Relaxed point defects in HgZnMg30Se32 (Pm-3m)

Each is one defect in a periodic cell, named by the atoms that it adds and removes. Nearby atoms may have rearranged, and its site needn't be the most stable one. Unless it was free, the lattice is the bulk crystal's, which may come from another functional.

Mg in place of one Se atom (HgMg31Se31Zn, charge +2), loosely relaxed in r2SCAN+rVV10:
64
Lattice="10.9228 0 0 0 10.9228 0 0 0 10.9228" pbc="T T T"
Hg 1.388 0.012 0.008
Se 5.377 2.68 0.01
Mg 8.267 2.726 0.007
Mg 2.669 2.776 0.009
Mg 5.457 5.405 0.018
Mg 10.848 5.43 0.013
Se 8.106 5.489 0.008
Se 10.861 8.135 0.018
Mg 8.214 8.243 0.023
Se 5.332 8.325 0.037
Mg 6.094 0.195 0.189
Mg 2.431 7.733 0.175
Se 5.377 0.013 2.675
Mg 8.266 0.011 2.723
Se 2.697 2.697 2.694
Se 8.142 2.735 2.732
Mg 10.865 2.729 2.726
Se 2.688 8.219 2.703
Se 8.123 8.212 2.741
Se 0.011 0.002 2.77
Mg 2.668 0.013 2.773
Mg 5.429 2.769 2.766
Mg 2.69 5.423 2.773
Se 5.403 5.482 2.754
Mg 8.154 5.469 2.752
Se 10.9 5.472 2.758
Mg 5.424 8.193 2.786
Mg 10.838 8.214 2.753
Se 2.776 10.903 5.319
Mg 5.457 0.021 5.399
Mg 10.849 0.016 5.427
Mg 2.69 2.776 5.42
Mg 2.682 8.179 5.419
Se 8.107 0.012 5.486
Se 5.403 2.754 5.479
Mg 8.154 2.755 5.465
Se 10.9 2.761 5.469
Se 2.773 5.495 5.491
Zn 5.444 5.46 5.458
Se 8.075 5.481 5.477
Mg 10.869 5.472 5.469
Se 5.385 8.204 5.478
Mg 8.149 8.201 5.473
Se 10.906 8.191 5.491
Mg 2.434 0.179 7.731
Se 10.863 0.02 8.132
Mg 5.483 8.128 8.126
Mg 8.216 0.025 8.239
Se 2.689 2.707 8.216
Se 8.123 2.744 8.209
Mg 5.424 2.789 8.19
Mg 10.838 2.756 8.21
Mg 2.682 5.423 8.175
Se 5.385 5.481 8.2
Mg 8.15 5.476 8.197
Se 10.906 5.494 8.188
Se 8.128 8.22 8.217
Mg 10.826 8.228 8.226
Se 5.331 0.04 8.325
Se 2.685 8.341 8.34
Mg 3.723 10.008 10.008
Se 0.011 2.773 10.921
Se 2.776 5.322 10.9
Se 8.505 10.921 10.918

Mg in place of one Se atom (HgMg31Se31Zn, charge +4), relaxed in r2SCAN+rVV10:
64
Lattice="10.9228 0 0 0 10.9228 0 0 0 10.9228" pbc="T T T"
Mg 5.396 0.014 0.01
Mg 8.118 2.684 0.008
Mg 10.87 5.442 0.026
Se 5.378 8.141 0.016
Mg 2.634 8.179 0.026
Mg 8.121 8.175 0.018
Mg 2.635 5.431 2.49
Mg 8.117 0.014 2.678
Mg 5.391 2.668 2.664
Se 8.119 2.742 2.738
Mg 10.853 2.701 2.697
Se 5.33 5.437 2.697
Mg 8.132 5.438 2.653
Mg 5.407 8.177 2.676
Se 8.128 8.152 2.678
Mg 10.889 8.175 2.666
Mg 2.662 10.909 2.693
Se 5.381 10.882 2.732
Se 2.664 2.778 2.773
Se 10.897 5.446 2.785
Se 2.685 8.097 2.792
Se 10.86 10.896 2.797
Mg 5.471 5.198 5.204
Mg 8.401 8.392 5.211
Se 8.115 0.002 5.442
Mg 10.872 0.031 5.438
Mg 2.637 2.495 5.426
Se 5.333 2.693 5.434
Mg 8.135 2.656 5.434
Se 10.897 2.79 5.442
Se 8.091 5.439 5.432
Mg 10.678 5.433 5.43
Se 0.022 8.083 5.439
Se 5.303 8.092 5.415
Mg 2.622 8.371 5.44
Se 2.687 10.891 5.441
Mg 5.411 10.898 5.424
Zn 6.766 6.882 6.86
Se 5.377 0.018 8.139
Se 8.128 2.687 8.146
Se 2.687 2.799 8.09
Se 0.018 5.442 8.081
Se 5.306 5.427 8.077
Se 2.62 8.095 8.09
Se 10.865 10.882 8.08
Mg 2.635 0.032 8.175
Mg 8.122 0.025 8.171
Mg 5.409 2.679 8.174
Mg 10.888 2.674 8.171
Se 8.162 8.207 8.202
Mg 10.892 8.177 8.172
Mg 8.391 5.224 8.386
Mg 2.621 5.447 8.365
Mg 5.142 8.414 8.414
Mg 2.663 2.697 10.903
Se 5.381 2.738 10.876
Se 10.861 2.803 10.891
Se 2.689 5.444 10.884
Mg 5.409 5.426 10.9
Se 8.111 5.446 10.921
Se 10.863 8.083 10.875
Se 2.726 10.888 10.883
Se 8.058 10.894 10.888
Hg 10.849 10.914 10.911

Hg in place of one Se atom (Hg2Mg30Se31Zn, charge +2), loosely relaxed in r2SCAN+rVV10:
64
Lattice="10.9228 0 0 0 10.9228 0 0 0 10.9228" pbc="T T T"
Mg 5.484 5.457 0.006
Mg 2.713 5.452 2.508
Mg 5.455 2.725 2.725
Se 8.18 2.739 2.739
Mg 10.903 2.726 2.725
Mg 8.196 5.454 2.707
Mg 5.461 8.193 2.719
Se 8.186 8.175 2.733
Mg 10.908 8.187 2.72
Mg 2.73 10.918 2.708
Mg 8.177 10.92 2.726
Se 2.717 2.766 2.766
Se 0.053 5.458 2.775
Se 5.406 5.457 2.832
Se 2.722 8.142 2.766
Se 0.003 10.921 2.799
Se 5.444 10.919 2.755
Se 8.233 5.45 5.449
Mg 2.714 8.405 5.449
Mg 5.485 0.005 5.456
Mg 2.713 2.51 5.452
Mg 8.197 2.708 5.454
Se 0.053 2.776 5.457
Se 5.406 2.832 5.457
Hg 3.017 5.46 5.457
Zn 5.826 5.464 5.466
Mg 10.828 5.455 5.454
Se 0.056 8.133 5.451
Se 5.414 8.073 5.457
Mg 8.208 8.204 5.452
Se 2.763 10.918 5.451
Se 8.171 10.919 5.459
Mg 10.905 10.915 5.456
Se 2.723 2.767 8.141
Se 0.055 5.451 8.133
Se 5.414 5.457 8.073
Se 2.724 8.129 8.129
Se 0.017 10.91 8.109
Mg 5.461 2.719 8.194
Se 8.186 2.734 8.175
Mg 10.908 2.721 8.187
Mg 8.208 5.452 8.204
Mg 5.464 8.194 8.194
Se 8.19 8.172 8.172
Mg 10.913 8.182 8.182
Mg 2.738 10.909 8.193
Se 5.453 10.918 8.158
Mg 8.185 10.914 8.187
Mg 2.715 5.45 8.403
Mg 2.731 2.709 10.918
Mg 8.177 2.727 10.92
Se 0.003 2.801 10.921
Se 5.444 2.755 10.919
Se 2.764 5.451 10.916
Se 8.17 5.459 10.919
Mg 10.905 5.456 10.915
Se 0.017 8.109 10.91
Mg 2.738 8.193 10.908
Se 5.453 8.159 10.917
Mg 8.184 8.187 10.914
Se 2.788 10.91 10.91
Mg 5.458 10.921 10.922
Se 8.119 10.921 10.92
Hg 10.904 10.916 10.915

Hg in place of one Se atom (Hg2Mg30Se31Zn, charge -2), loosely relaxed in r2SCAN+rVV10:
64
Lattice="10.9228 0 0 0 10.9228 0 0 0 10.9228" pbc="T T T"
Hg 2.794 0.024 0.022
Se 5.507 2.729 0.02
Mg 8.204 2.724 0.024
Se 10.868 2.956 0.036
Se 2.788 5.455 0.005
Mg 2.68 2.766 0.241
Se 2.738 8.308 2.627
Se 5.508 0.023 2.726
Mg 8.202 0.027 2.722
Mg 5.463 2.747 2.746
Mg 0.001 2.753 2.75
Mg 8.193 5.488 2.724
Mg 2.721 5.568 2.742
Mg 5.469 8.226 2.685
Se 8.196 8.201 2.716
Mg 0.008 8.251 2.672
Mg 2.678 0.245 2.761
Se 8.189 2.766 2.763
Se 5.463 5.491 2.77
Se 10.916 5.499 2.78
Se 2.74 2.912 2.907
Se 10.866 0.039 2.955
Se 5.456 8.146 5.419
Se 10.917 8.142 5.424
Mg 2.724 8.192 5.376
Mg 8.191 8.189 5.432
Mg 5.46 10.915 5.43
Se 2.787 0.007 5.453
Mg 10.871 0 5.461
Mg 8.192 2.727 5.486
Se 5.463 2.774 5.489
Se 10.917 2.781 5.498
Se 2.785 5.471 5.469
Zn 5.458 5.457 5.452
Se 8.129 5.46 5.457
Mg 10.922 5.46 5.457
Se 8.113 10.917 5.462
Mg 2.722 2.744 5.563
Se 2.748 8.045 8.044
Se 10.908 10.891 7.954
Se 5.457 5.42 8.142
Se 10.916 5.425 8.138
Se 5.504 10.883 8.136
Mg 0.01 2.673 8.249
Mg 5.47 2.687 8.223
Se 8.197 2.719 8.2
Mg 2.725 5.378 8.188
Mg 8.191 5.434 8.185
Mg 0.016 8.183 8.18
Mg 5.475 8.155 8.153
Se 8.198 8.155 8.155
Mg 2.746 10.715 8.172
Mg 8.224 10.896 8.179
Se 2.74 2.63 8.304
Mg 2.746 8.172 10.712
Mg 5.459 5.435 10.911
Se 8.11 5.464 10.913
Mg 10.871 5.458 10.921
Se 10.909 7.955 10.889
Se 5.503 8.141 10.88
Mg 8.223 8.182 10.894
Hg 0.128 10.922 10.921
Mg 5.48 10.877 10.873
Se 8.119 10.902 10.899

Hg in place of one Se atom (Hg2Mg30Se31Zn, charge -1, atomic moments summing to 0.4 μB), loosely relaxed in r2SCAN+rVV10:
64
Lattice="10.9228 0 0 0 10.9228 0 0 0 10.9228" pbc="T T T"
Hg 0.201 0.041 0.04
Se 5.472 2.728 0.01
Mg 8.207 2.733 0.015
Se 10.886 2.977 0.021
Mg 10.864 5.485 -0.001
Mg 2.677 2.841 0.119
Se 2.731 8.286 2.636
Se 5.473 0.014 2.727
Mg 8.206 0.018 2.731
Mg 5.458 2.744 2.74
Mg 10.904 2.743 2.74
Mg 2.715 5.509 2.742
Mg 8.186 5.48 2.725
Mg 5.466 8.211 2.701
Se 8.183 8.2 2.718
Mg 10.912 8.238 2.692
Mg 2.676 0.121 2.836
Se 2.722 2.799 2.797
Se 8.178 2.753 2.751
Se -0.001 5.49 2.783
Se 5.445 5.478 2.763
Se 10.885 0.023 2.974
Zn 5.462 5.456 5.45
Se 0.001 8.143 5.439
Se 5.445 8.15 5.432
Mg 2.721 8.174 5.41
Mg 8.189 8.188 5.439
Mg 5.472 10.916 5.444
Se 2.791 0 5.452
Mg 10.865 0.001 5.484
Mg 2.715 2.744 5.506
Mg 8.187 2.728 5.478
Se -0.001 2.784 5.487
Se 5.445 2.766 5.475
Se 2.79 5.458 5.455
Se 8.121 5.457 5.454
Mg 10.913 5.464 5.461
Se 8.115 10.918 5.466
Se 10.92 10.904 7.99
Se 0 5.442 8.139
Se 5.445 5.434 8.146
Se 2.735 8.115 8.115
Mg 2.732 10.8 8.066
Mg 5.466 2.703 8.207
Se 8.183 2.72 8.198
Mg 10.912 2.694 8.236
Mg 2.721 5.412 8.17
Mg 8.188 5.441 8.185
Mg 5.469 8.162 8.16
Se 8.191 8.168 8.166
Mg 10.921 8.19 8.187
Se 5.481 10.894 8.163
Mg 8.223 10.902 8.184
Se 2.731 2.639 8.284
Mg 2.732 8.067 10.798
Mg 5.471 5.447 10.912
Se 2.793 5.455 10.92
Se 8.113 5.469 10.916
Se 10.921 7.99 10.902
Se 5.48 8.166 10.891
Mg 8.223 8.188 10.9
Hg 2.877 10.907 10.904
Mg 5.583 10.898 10.896
Se 8.185 10.914 10.911

Zn in place of one Se atom (HgMg30Se31Zn2, charge +2), loosely relaxed in r2SCAN+rVV10:
64
Lattice="10.9228 0 0 0 10.9228 0 0 0 10.9228" pbc="T T T"
Mg 2.712 2.716 0
Se 2.749 5.455 0.014
Mg 10.897 5.455 0
Mg 2.698 5.452 2.572
Mg 2.712 0.001 2.715
Mg 5.434 2.715 2.714
Se 8.16 2.74 2.74
Mg 10.886 2.722 2.722
Mg 8.195 5.451 2.709
Mg 5.437 8.189 2.711
Se 8.163 8.167 2.734
Mg 10.888 8.184 2.717
Mg 8.16 10.916 2.722
Se 2.699 2.761 2.761
Se 0.04 5.456 2.775
Se 2.701 8.151 2.767
Se 5.428 10.914 2.752
Se 10.905 10.918 2.799
Se 5.393 5.451 2.853
Zn 5.878 5.438 5.43
Se 0.035 8.144 5.447
Mg 8.196 8.196 5.449
Mg 2.676 8.404 5.443
Se 2.748 0.012 5.455
Mg 5.457 -0.001 5.45
Mg 10.897 -0.001 5.455
Mg 2.697 2.569 5.451
Mg 8.195 2.71 5.45
Se 0.04 2.775 5.456
Se 5.392 2.857 5.451
Zn 3.269 5.534 5.547
Se 8.261 5.453 5.452
Mg 10.91 5.459 5.459
Se 5.375 8.048 5.451
Se 8.145 10.912 5.455
Se 5.374 5.452 8.045
Se 2.701 2.767 8.15
Se 0.034 5.447 8.144
Se 2.701 8.128 8.128
Se 10.913 10.908 8.109
Mg 5.436 2.712 8.189
Se 8.162 2.735 8.167
Mg 10.888 2.717 8.184
Mg 8.196 5.449 8.195
Mg 5.437 8.187 8.186
Se 8.165 8.165 8.165
Mg 10.892 8.178 8.178
Mg 2.711 10.913 8.188
Se 5.428 10.91 8.15
Mg 8.161 10.911 8.186
Mg 2.674 5.444 8.408
Mg 8.16 2.723 10.916
Se 5.427 2.752 10.913
Se 10.905 2.8 10.918
Mg 5.457 5.451 10.92
Se 8.145 5.456 10.912
Se 10.913 8.108 10.908
Mg 2.711 8.188 10.913
Se 5.428 8.151 10.909
Mg 8.161 8.186 10.911
Se 2.775 10.907 10.907
Mg 5.445 10.915 10.915
Se 8.104 10.919 10.919
Hg 10.887 10.915 10.914

Zn in place of one Se atom (HgMg30Se31Zn2, charge -2), loosely relaxed in r2SCAN+rVV10:
64
Lattice="10.9228 0 0 0 10.9228 0 0 0 10.9228" pbc="T T T"
Zn 2.8 0.037 0.029
Se 5.509 2.725 0.02
Mg 8.206 2.708 0.028
Se 10.862 2.934 0.04
Se 2.785 5.451 0.007
Mg 2.693 2.715 0.249
Se 2.732 8.322 2.616
Se 5.51 0.024 2.723
Mg 8.205 0.03 2.706
Mg 2.688 0.252 2.708
Mg 5.46 2.751 2.748
Mg 8.186 5.49 2.721
Mg 2.717 5.573 2.733
Mg 5.462 8.228 2.682
Se 8.189 8.201 2.716
Mg 0.001 8.255 2.666
Se 8.182 2.771 2.768
Mg 10.915 2.753 2.752
Se 5.456 5.495 2.771
Se 10.912 5.5 2.781
Se 10.86 0.042 2.931
Se 2.735 2.912 2.908
Se 2.784 0.009 5.447
Mg 10.88 0 5.443
Se 5.448 8.148 5.418
Se 10.914 8.14 5.419
Mg 2.718 8.208 5.379
Mg 8.186 8.194 5.431
Mg 5.453 10.915 5.432
Mg 8.187 2.723 5.488
Se 5.456 2.774 5.491
Se 10.913 2.782 5.498
Se 2.781 5.476 5.474
Zn 5.452 5.458 5.454
Se 8.127 5.46 5.457
Mg 10.921 5.459 5.457
Se 8.108 10.917 5.458
Mg 2.718 2.735 5.569
Se 10.898 10.888 7.952
Se 5.448 5.42 8.145
Se 10.914 5.421 8.137
Se 2.738 8.056 8.056
Se 5.501 10.883 8.141
Mg 5.463 2.684 8.225
Se 8.19 2.718 8.2
Mg 2.719 5.38 8.205
Mg 8.186 5.433 8.191
Mg 0.004 8.18 8.178
Mg 5.469 8.155 8.153
Se 8.192 8.152 8.151
Mg 2.743 10.721 8.227
Mg 8.222 10.893 8.186
Se 2.733 2.618 8.319
Mg 0.002 2.667 8.252
Mg 2.742 8.23 10.72
Mg 5.454 5.435 10.912
Mg 10.88 5.445 10.921
Se 8.108 5.461 10.915
Se 10.9 7.952 10.887
Se 5.501 8.144 10.881
Mg 8.223 8.189 10.891
Hg 0.333 10.906 10.908
Mg 5.458 10.88 10.876
Se 8.163 10.899 10.896

Zn in place of one Se atom (HgMg30Se31Zn2, charge -1, atomic moments summing to 0.4 μB), loosely relaxed in r2SCAN+rVV10:
64
Lattice="10.9228 0 0 0 10.9228 0 0 0 10.9228" pbc="T T T"
Se 5.473 2.734 0.005
Mg 8.2 2.722 0.01
Se 10.865 2.958 0.018
Mg 10.867 5.492 0
Hg 0.532 0.061 0.056
Mg 2.67 2.797 0.107
Se 2.718 8.296 2.631
Se 5.476 0.008 2.734
Mg 8.201 0.013 2.72
Mg 5.445 2.733 2.731
Mg 10.885 2.737 2.735
Mg 2.704 5.498 2.732
Mg 8.174 5.476 2.722
Mg 5.452 8.206 2.701
Se 8.17 8.193 2.725
Mg 10.896 8.233 2.695
Mg 2.672 0.109 2.792
Se 2.703 2.787 2.784
Se 8.165 2.757 2.753
Se 5.429 5.472 2.766
Se 10.914 5.487 2.78
Se 10.865 0.02 2.954
Se 5.43 8.146 5.433
Se 10.914 8.148 5.441
Mg 2.71 8.176 5.415
Mg 8.176 8.192 5.444
Se 2.782 10.921 5.446
Mg 5.47 10.917 5.45
Mg 10.868 0.002 5.489
Mg 2.704 2.734 5.496
Mg 8.173 2.724 5.473
Se 5.429 2.769 5.469
Se 10.913 2.781 5.484
Se 2.779 5.454 5.452
Zn 5.458 5.457 5.452
Se 8.115 5.457 5.454
Mg 10.907 5.465 5.462
Se 8.117 10.919 5.469
Se 10.905 10.907 8.019
Se 5.43 5.435 8.144
Se 10.913 5.444 8.144
Se 2.72 8.12 8.119
Mg 2.722 10.803 8.102
Mg 5.451 2.703 8.203
Se 8.17 2.728 8.19
Mg 10.896 2.697 8.231
Mg 2.71 5.417 8.174
Mg 8.175 5.446 8.189
Mg 5.454 8.17 8.168
Se 8.179 8.168 8.166
Mg 10.905 8.199 8.196
Se 5.485 10.895 8.164
Mg 8.222 10.907 8.198
Se 2.717 2.634 8.295
Mg 2.724 8.102 10.801
Se 2.782 5.449 10.918
Mg 5.469 5.452 10.914
Se 8.116 5.471 10.916
Se 10.908 8.022 10.904
Se 5.484 8.167 10.893
Mg 8.222 8.202 10.905
Zn 3.004 10.895 10.893
Mg 5.631 10.904 10.903
Se 8.248 10.915 10.913

Se in place of one Zn atom (Hg2Mg60Se65Zn, charge +2), relaxed in r2SCAN+rVV10:
128
Lattice="10.9228 10.9228 0 10.9228 0 -10.9228 0 10.9228 -10.9228" pbc="T T T"
Se 13.654 13.653 -19.115
Se 19.115 19.115 -19.115
Se 10.924 10.922 -19.039
Se 16.385 16.384 -19.042
Mg 8.228 8.227 -16.385
Se 10.923 8.162 -16.385
Se 8.161 10.922 -16.386
Mg 10.923 10.923 -16.386
Se 13.685 10.924 -16.385
Mg 13.619 13.619 -16.385
Se 10.924 13.685 -16.386
Se 16.379 13.729 -16.386
Se 13.729 16.38 -16.385
Se 16.384 16.384 -16.385
Se 19.042 16.39 -16.386
Se 16.39 19.04 -16.385
Se 10.921 5.462 -13.684
Se 8.193 8.193 -13.655
Mg 10.929 8.19 -13.657
Se 13.657 8.189 -13.657
Se 5.461 10.921 -13.685
Mg 8.19 10.929 -13.658
Se 10.922 10.924 -13.732
Mg 13.656 10.917 -13.657
Se 16.384 10.925 -13.684
Se 8.189 13.657 -13.657
Mg 10.917 13.657 -13.658
Se 13.653 13.654 -13.655
Se 19.11 13.658 -13.658
Se 10.925 16.385 -13.685
Se 16.384 16.385 -13.729
Se 13.658 19.111 -13.658
Mg 8.226 5.464 -13.622
Mg 5.464 8.226 -13.621
Mg 16.382 13.62 -13.621
Mg 13.62 16.382 -13.62
Mg 8.187 2.737 -10.92
Se 10.915 2.81 -10.925
Se 8.163 5.465 -10.927
Mg 10.923 5.462 -10.924
Se 13.683 5.458 -10.922
Se 10.931 8.114 -10.923
Mg 2.736 8.187 -10.92
Se 5.465 8.163 -10.926
Mg 8.194 8.193 -10.92
Mg 13.659 8.187 -10.928
Se 16.388 8.163 -10.922
Se 2.808 10.916 -10.923
Mg 5.462 10.923 -10.924
Se 8.116 10.931 -10.926
Hg 10.922 10.924 -10.927
Se 13.731 10.915 -10.923
Mg 16.385 10.923 -10.924
Se 19.038 10.931 -10.925
Se 5.458 13.684 -10.922
Mg 8.187 13.659 -10.928
Se 10.915 13.732 -10.925
Mg 13.653 13.653 -10.92
Se 16.381 13.683 -10.926
Se 8.162 16.388 -10.922
Mg 10.923 16.385 -10.924
Se 13.684 16.381 -10.926
Se 10.931 19.037 -10.923
Mg 5.462 5.462 -10.773
Mg 8.19 0.006 -8.191
Mg 5.46 2.738 -8.187
Se 8.189 2.735 -8.191
Mg 10.917 2.734 -8.191
Mg 2.737 5.461 -8.187
Mg 8.186 5.463 -8.187
Se 10.925 5.462 -8.163
Mg 13.62 5.459 -8.227
Mg 0.006 8.19 -8.191
Se 2.734 8.189 -8.191
Mg 5.463 8.186 -8.187
Se 8.193 8.192 -8.192
Mg 10.921 8.19 -8.191
Se 13.658 8.188 -8.19
Mg 16.387 8.226 -8.227
Mg 2.734 10.917 -8.19
Se 5.462 10.925 -8.163
Mg 8.191 10.921 -8.192
Mg 13.656 10.925 -8.191
Se 16.385 10.921 -8.164
Mg 5.46 13.62 -8.227
Se 8.188 13.658 -8.19
Mg 10.925 13.656 -8.192
Se 13.654 13.654 -8.192
Mg 8.226 16.387 -8.227
Se 10.922 16.384 -8.163
Se 5.462 5.462 -8.124
Se 10.924 10.922 -8.114
Mg 5.461 0.15 -5.463
Mg 2.736 2.736 -5.463
Mg 8.185 2.739 -5.462
Se 5.46 2.801 -5.463
Mg 0.149 5.461 -5.462
Se 2.801 5.46 -5.462
Zn 5.461 5.462 -5.462
Se 8.121 5.463 -5.463
Mg 10.772 5.463 -5.463
Se 5.463 8.123 -5.462
Mg 2.739 8.185 -5.463
Mg 8.187 8.188 -5.463
Se 10.927 8.163 -5.462
Mg 13.621 8.225 -5.462
Mg 5.463 10.773 -5.462
Se 8.163 10.927 -5.463
Mg 10.923 10.923 -5.463
Se 13.683 10.919 -5.462
Mg 8.225 13.622 -5.463
Se 10.92 13.683 -5.463
Se 5.461 5.462 -2.801
Se 10.922 10.924 -2.811
Mg 2.733 0.002 -2.734
Mg 0.002 2.734 -2.734
Se 2.731 2.732 -2.733
Mg 5.461 2.737 -2.738
Mg 2.737 5.461 -2.739
Mg 8.186 5.463 -2.738
Mg 5.463 8.186 -2.739
Se 8.192 8.192 -2.733
Mg 10.921 8.191 -2.734
Mg 8.19 10.921 -2.735
Mg 5.461 5.462 -0.151
Hg 0.001 0 0.001
Mg 2.73 2.73 -0.005
Mg 8.193 8.193 -0.005

Se in place of one Hg atom (HgMg60Se65Zn2, charge +2), relaxed in r2SCAN+rVV10:
128
Lattice="10.9228 10.9228 0 10.9228 0 -10.9228 0 10.9228 -10.9228" pbc="T T T"
Se 10.923 10.921 -19.201
Se 13.644 13.642 -19.125
Mg 10.924 13.691 -19.076
Mg 16.388 13.666 -19.101
Mg 13.667 16.385 -19.101
Se 16.384 16.384 -19.082
Mg 19.102 16.38 -19.102
Mg 16.382 19.1 -19.101
Se 19.125 19.124 -19.125
Se 10.922 8.202 -16.398
Se 8.205 10.922 -16.398
Se 13.642 10.923 -16.398
Se 10.923 13.64 -16.398
Mg 13.667 13.666 -16.381
Se 16.385 13.682 -16.383
Mg 19.102 13.666 -16.387
Se 13.684 16.384 -16.384
Zn 16.383 16.385 -16.385
Se 19.084 16.383 -16.383
Mg 13.668 19.1 -16.386
Se 16.383 19.086 -16.384
Mg 19.101 19.101 -16.381
Mg 10.924 10.921 -16.317
Mg 10.924 8.188 -13.657
Mg 8.189 10.923 -13.657
Se 10.922 10.922 -13.708
Mg 13.657 10.921 -13.657
Se 8.196 13.648 -13.65
Mg 10.922 13.656 -13.657
Mg 16.382 13.667 -13.667
Mg 13.668 16.38 -13.667
Se 16.385 16.383 -13.679
Mg 19.101 16.385 -13.667
Mg 16.387 19.1 -13.667
Se 10.922 5.447 -13.642
Se 8.198 8.196 -13.648
Se 13.649 8.196 -13.649
Se 5.448 10.921 -13.641
Se 16.398 10.923 -13.641
Se 13.649 13.647 -13.648
Se 19.127 13.641 -13.642
Se 10.924 16.397 -13.642
Se 13.643 19.124 -13.643
Se 10.928 2.643 -10.923
Mg 8.153 2.768 -10.923
Se 8.203 5.446 -10.922
Se 13.64 5.447 -10.922
Mg 5.462 5.46 -10.923
Mg 10.921 5.528 -10.924
Se 10.93 8.137 -10.923
Mg 2.77 8.152 -10.923
Se 5.448 8.202 -10.924
Mg 8.191 8.19 -10.923
Mg 13.659 8.186 -10.922
Se 16.398 8.205 -10.922
Se 2.645 10.927 -10.923
Mg 5.529 10.92 -10.923
Se 8.139 10.929 -10.923
Hg 10.923 10.922 -10.923
Se 13.707 10.915 -10.923
Mg 16.318 10.924 -10.924
Se 19.201 10.917 -10.923
Se 5.448 13.639 -10.923
Se 16.398 13.642 -10.922
Mg 8.187 13.659 -10.924
Se 10.916 13.707 -10.923
Mg 13.655 13.654 -10.923
Mg 10.925 16.317 -10.922
Se 8.206 16.397 -10.923
Se 13.644 16.397 -10.924
Se 10.918 19.2 -10.923
Mg 5.459 2.744 -8.178
Se 8.203 2.719 -8.203
Se 10.922 5.447 -8.204
Mg 2.745 5.458 -8.179
Se 5.461 5.461 -8.167
Mg 8.178 5.463 -8.179
Mg -0.001 8.151 -8.152
Se 2.719 8.203 -8.204
Mg 5.464 8.177 -8.179
Se 8.198 8.197 -8.198
Mg 10.925 8.188 -8.189
Se 13.65 8.195 -8.196
Mg 2.771 10.923 -8.152
Se 5.448 10.921 -8.205
Mg 8.189 10.923 -8.189
Mg 13.657 10.92 -8.189
Se 16.398 10.923 -8.205
Mg 19.076 10.921 -8.154
Se 8.197 13.647 -8.197
Se 13.648 13.647 -8.198
Mg 10.922 13.656 -8.189
Se 10.924 16.397 -8.204
Se 10.924 10.921 -8.138
Mg 5.462 -0.001 -5.462
Mg 2.745 2.743 -5.465
Mg 8.178 2.744 -5.46
Se 5.463 2.758 -5.462
Mg 0 5.46 -5.462
Se 2.762 5.461 -5.462
Zn 5.463 5.46 -5.46
Se 8.163 5.459 -5.462
Mg 10.923 5.46 -5.461
Mg 2.744 8.178 -5.459
Se 5.461 8.162 -5.462
Mg 8.179 8.177 -5.465
Mg 5.462 10.922 -5.462
Mg 10.922 10.922 -5.529
Se 10.923 8.203 -5.448
Se 8.204 10.921 -5.448
Se 13.642 10.922 -5.448
Se 10.924 13.641 -5.448
Mg 2.77 0 -2.77
Mg 0.001 2.77 -2.771
Se 5.462 5.46 -2.764
Mg 10.922 8.152 -2.77
Mg 8.153 10.921 -2.771
Se 2.721 2.72 -2.721
Mg 5.464 2.743 -2.745
Mg 2.744 5.464 -2.744
Mg 8.179 5.458 -2.745
Mg 5.458 8.178 -2.744
Se 8.202 8.201 -2.721
Se 10.923 10.922 -2.645
Se 0 0 0
Mg 2.771 2.77 0
Mg 5.462 5.46 0
Mg 8.152 8.151 0
